Relaxed point defects in YCu (Pm-3m)

Each is one defect in a periodic cell, named by the atoms that it adds and removes. Nearby atoms may have rearranged, and its site needn't be the most stable one. Unless it was free, the lattice is the bulk crystal's, which may come from another functional.

One Y vacancy (Cu27Y26), relaxed in r2SCAN:
53
Lattice="10.3892 0 0 0 10.3892 0 0 0 10.3892" pbc="T T T"
Y 3.272 0 0
Y 7.118 0 0
Y 0 3.272 0
Y 3.48 3.48 0
Y 6.909 3.48 0
Y 3.48 6.909 0
Y 6.909 6.909 0
Y 0 7.118 0
Cu 5.195 1.649 1.649
Cu 1.649 5.195 1.649
Cu 8.74 5.195 1.649
Cu 5.195 8.74 1.649
Cu 5.195 5.195 1.771
Cu 1.862 1.862 1.862
Cu 8.527 1.862 1.862
Cu 1.862 8.527 1.862
Cu 8.527 8.527 1.862
Y 0 0 3.272
Y 3.48 0 3.48
Y 6.909 0 3.48
Y 0 3.48 3.48
Y 3.474 3.474 3.474
Y 6.915 3.474 3.474
Y 0 6.909 3.48
Y 3.474 6.915 3.474
Y 6.915 6.915 3.474
Cu 1.649 1.649 5.195
Cu 8.74 1.649 5.195
Cu 5.195 1.771 5.195
Cu 1.771 5.195 5.195
Cu 5.195 5.195 5.195
Cu 8.618 5.195 5.195
Cu 5.195 8.618 5.195
Cu 1.649 8.74 5.195
Cu 8.74 8.74 5.195
Y 3.48 0 6.909
Y 6.909 0 6.909
Y 0 3.48 6.909
Y 3.474 3.474 6.915
Y 6.915 3.474 6.915
Y 0 6.909 6.909
Y 3.474 6.915 6.915
Y 6.915 6.915 6.915
Y 0 0 7.118
Cu 1.862 1.862 8.527
Cu 8.527 1.862 8.527
Cu 1.862 8.527 8.527
Cu 8.527 8.527 8.527
Cu 5.195 5.195 8.618
Cu 5.195 1.649 8.74
Cu 1.649 5.195 8.74
Cu 8.74 5.195 8.74
Cu 5.195 8.74 8.74

One Cu vacancy (Cu26Y27), relaxed in r2SCAN:
53
Lattice="10.3892 0 0 0 10.3892 0 0 0 10.3892" pbc="T T T"
Y 0.004 0.004 0.004
Y 3.459 0.004 0.004
Y 0.004 3.459 0.004
Y 3.459 3.459 0.004
Cu 5.26 1.732 1.732
Cu 8.592 1.732 1.732
Cu 5.192 5.192 1.732
Cu 8.66 5.192 1.732
Cu 1.732 5.26 1.732
Cu 1.732 8.592 1.732
Cu 5.192 8.66 1.732
Cu 8.66 8.66 1.732
Y 0.004 0.004 3.459
Y 3.459 0.004 3.459
Y 0.004 3.459 3.459
Y 3.459 3.459 3.459
Y 6.926 3.468 3.468
Y 3.468 6.926 3.468
Y 6.926 6.926 3.466
Y 10.384 6.926 3.468
Y 6.926 10.384 3.468
Cu 5.192 1.732 5.192
Cu 8.66 1.732 5.192
Cu 1.732 5.192 5.192
Cu 5.181 5.181 5.181
Cu 8.671 5.181 5.181
Cu 1.732 8.66 5.192
Cu 5.181 8.671 5.181
Cu 8.671 8.671 5.181
Cu 1.732 1.732 5.26
Y 3.468 3.468 6.926
Y 6.926 3.466 6.926
Y 10.384 3.468 6.926
Y 3.466 6.926 6.926
Y 6.926 6.926 6.926
Y 10.387 6.926 6.926
Y 3.468 10.384 6.926
Y 6.926 10.387 6.926
Y 10.384 10.384 6.926
Cu 1.732 1.732 8.592
Cu 5.192 1.732 8.66
Cu 8.66 1.732 8.66
Cu 1.732 5.192 8.66
Cu 5.181 5.181 8.671
Cu 8.671 5.181 8.671
Cu 1.732 8.66 8.66
Cu 5.181 8.671 8.671
Cu 8.671 8.671 8.671
Y 6.926 3.468 10.384
Y 3.468 6.926 10.384
Y 6.926 6.926 10.387
Y 10.384 6.926 10.384
Y 6.926 10.384 10.384
